Relaxed structures from a DFT study of Co substituting for Si at the (110) twin boundary in MnP-type NiSi

They can include metastable forms and reference structures, such as a clean host or a free molecule. Learned potentials proposed many of the starting structures, and made any amorphous part.

A bicrystal and its third vector (CoNi72Si71, net moment 2 μB), relaxed in r2SCAN:
144
Lattice="5.5689 6.1081 0.0073 -5.5689 6.1081 0.0028 0.0101 0.0208 24.9925" pbc="T T T"
Ni -0.309 11.619 0.011
Si -0.961 3.29 0.402
Si -0.96 9.4 0.414
Si -1.758 6.989 0.974
Si 3.81 6.99 0.973
Ni 0.388 1.599 1.336
Ni -2.456 4.812 1.295
Ni 3.113 4.811 1.304
Ni 0.388 7.706 1.335
Si -4.615 5.449 1.922
Si 0.955 5.45 1.93
Si 1.889 3.064 2.239
Si 1.89 9.172 2.238
Ni -0.347 3.745 2.721
Ni -0.346 9.852 2.733
Ni -3.112 6.884 2.862
Ni 2.458 6.884 2.861
Si -0.905 1.52 3.265
Si -0.906 7.626 3.272
Si -1.851 5.152 3.625
Si 3.72 5.152 3.633
Ni -2.438 2.929 4.187
Ni -5.223 5.909 4.151
Ni 0.348 5.909 4.158
Ni -2.44 9.035 4.198
Si 0.943 3.651 4.646
Si 0.944 9.761 4.648
Si -3.717 7.331 5.089
Si 1.861 7.33 5.086
Ni -0.34 1.951 5.525
Ni -0.341 8.06 5.524
Ni -3.122 5.073 5.569
Ni 2.451 5.074 5.573
Si -0.927 5.793 6.057
Si 4.646 5.789 6.069
Si -1.852 3.358 6.451
Si -1.854 9.465 6.464
Ni 0.341 4.076 6.94
Ni 0.34 10.178 6.947
Ni -2.447 7.195 6.99
Ni 3.132 7.196 6.997
Si 0.936 7.924 7.429
Si 0.922 1.83 7.461
Si -3.736 5.5 7.864
Si 1.846 5.493 7.868
Ni -0.339 6.222 8.322
Ni 5.223 6.237 8.337
Ni 2.441 3.241 8.364
Ni 2.447 9.35 8.357
Si -0.917 3.991 8.886
Si -0.934 10.125 8.902
Si -1.872 7.634 9.231
Si 3.687 7.636 9.28
Ni 0.316 8.383 9.629
Ni 0.333 2.267 9.711
Ni -2.428 5.409 9.757
Ni 3.125 5.428 9.757
Si -4.707 6.08 10.298
Si 0.917 6.079 10.28
Si 1.899 3.729 10.606
Si 1.834 9.841 10.564
Ni 2.297 7.662 11.142
Ni -0.301 4.276 11.203
Ni -3.144 7.531 11.154
Ni -0.282 10.391 11.227
Si -1.02 8.252 11.533
Si -1.102 2.048 11.595
Si -1.783 5.841 12.053
Co 3.735 5.949 12.23
Ni 0.433 0.659 12.519
Ni 3.118 3.57 12.518
Ni -2.452 3.665 12.488
Ni 0.325 6.707 12.498
Si 0.982 2.848 12.874
Si 0.958 8.952 12.887
Si 1.828 5.26 13.363
Si -3.763 5.256 13.455
Ni -0.349 4.532 13.802
Ni -3.065 7.438 13.819
Ni -0.335 10.624 13.842
Ni 2.419 7.504 13.867
Si 4.61 6.797 14.311
Si -0.908 6.79 14.416
Si -1.86 3.094 14.728
Si -1.848 9.175 14.74
Ni 0.352 2.384 15.183
Ni 0.367 8.505 15.236
Ni -2.418 5.375 15.344
Ni 3.137 5.359 15.277
Si 0.935 4.623 15.723
Si 0.94 10.733 15.754
Si -3.704 7.103 16.109
Si 1.879 7.081 16.124
Ni -0.314 6.341 16.646
Ni 5.238 6.343 16.596
Ni 2.457 3.219 16.665
Ni 2.465 9.323 16.683
Si -0.91 2.481 17.113
Si -0.927 8.593 17.141
Si 3.734 4.93 17.533
Si -1.823 4.918 17.556
Ni 0.367 4.186 18
Ni 0.362 10.291 18.003
Ni -2.432 7.17 18.057
Ni 3.15 7.176 18.058
Si -4.634 6.451 18.526
Si 0.956 6.455 18.541
Si 1.875 2.78 18.928
Si 1.878 8.889 18.936
Ni -0.316 2.065 19.418
Ni -0.316 8.167 19.428
Ni 2.468 5.049 19.463
Ni -3.107 5.05 19.457
Si -0.907 4.32 19.903
Si -0.91 10.428 19.907
Si -1.824 6.746 20.353
Si 3.747 6.749 20.35
Ni -2.418 2.9 20.833
Ni -5.205 6.026 20.79
Ni 0.366 6.025 20.802
Ni -2.418 9.004 20.835
Si 0.956 2.14 21.364
Si 0.956 8.249 21.367
Si -3.671 4.619 21.715
Si 1.903 4.616 21.722
Ni -0.306 3.873 22.127
Ni -0.308 9.981 22.135
Ni -3.111 6.842 22.27
Ni 2.458 6.841 22.268
Si -0.875 6.16 22.76
Si 4.695 6.16 22.755
Si -1.809 2.438 23.06
Si -1.811 8.548 23.066
Ni 0.349 1.8 23.691
Ni -2.377 4.695 23.65
Ni 3.194 4.695 23.66
Ni 0.347 7.908 23.693
Si 1.047 3.977 24.022
Si 1.046 10.086 24.02
Si -3.726 6.386 24.589
Si 1.844 6.387 24.585
Ni -0.299 5.53 24.993
Ni -3.072 8.605 24.989
Ni 2.495 8.606 24.987

A bicrystal and its third vector (CoNi36Si35, net moment 2 μB), relaxed in r2SCAN:
72
Lattice="5.5689 0 0.0048 0 6.1081 0.0072 0.0218 0.0297 24.9547" pbc="T T T"
Si 4.605 3.297 0.411
Si 3.807 0.888 0.972
Ni 0.384 1.606 1.335
Ni 3.109 4.818 1.304
Si 0.951 5.457 1.93
Si 1.885 3.071 2.239
Ni 5.218 3.753 2.73
Ni 2.454 0.783 2.86
Si 4.659 1.527 3.271
Si 3.714 5.159 3.633
Ni 3.125 2.935 4.196
Ni 0.342 5.916 4.157
Si 0.938 3.659 4.65
Si 1.85 1.229 5.085
Ni 5.224 1.955 5.526
Ni 2.446 5.079 5.573
Si 4.64 5.797 6.068
Si 3.714 3.365 6.465
Ni 0.336 4.081 6.944
Ni 3.123 1.095 6.985
Si 0.926 1.835 7.447
Si 1.835 5.504 7.864
Ni 5.227 0.134 8.327
Ni 2.44 3.251 8.363
Si 4.639 4.022 8.905
Si 3.696 1.54 9.246
Ni 0.316 2.283 9.661
Ni 3.119 5.445 9.736
Si 0.87 6.077 10.309
Si 1.887 3.771 10.589
Ni 2.328 1.546 11.083
Ni 5.29 4.232 11.218
Si 4.488 2.037 11.571
Co 3.755 5.954 12.198
Ni 0.45 0.666 12.504
Ni 3.138 3.592 12.498
Si 0.985 2.868 12.845
Si 1.859 5.273 13.357
Ni 5.261 4.536 13.798
Ni 2.465 1.412 13.858
Si 4.64 0.7 14.29
Si 3.748 3.101 14.715
Ni 0.373 2.396 15.171
Ni 3.169 5.379 15.265
Si 0.961 4.637 15.697
Si 1.891 0.993 16.088
Ni 5.265 0.25 16.57
Ni 2.481 3.237 16.64
Si 4.676 2.495 17.097
Si 3.762 4.944 17.503
Ni 3.163 1.084 18.025
Ni 0.386 4.203 17.968
Si 0.962 0.363 18.488
Si 1.894 2.798 18.895
Ni 5.273 2.079 19.391
Ni 2.485 5.065 19.422
Si 4.679 4.34 19.868
Si 3.763 0.658 20.312
Ni 3.17 2.919 20.798
Ni 0.384 6.047 20.76
Si 0.975 2.162 21.329
Si 1.92 4.64 21.683
Ni 5.281 3.895 22.095
Ni 2.478 0.756 22.23
Si 4.714 0.073 22.719
Si 3.779 2.462 23.028
Ni 3.213 4.717 23.621
Ni 0.368 1.822 23.654
Si 1.066 4.001 23.983
Si 1.865 0.301 24.547
Ni 2.516 2.521 24.949
Ni 5.279 5.546 24.963
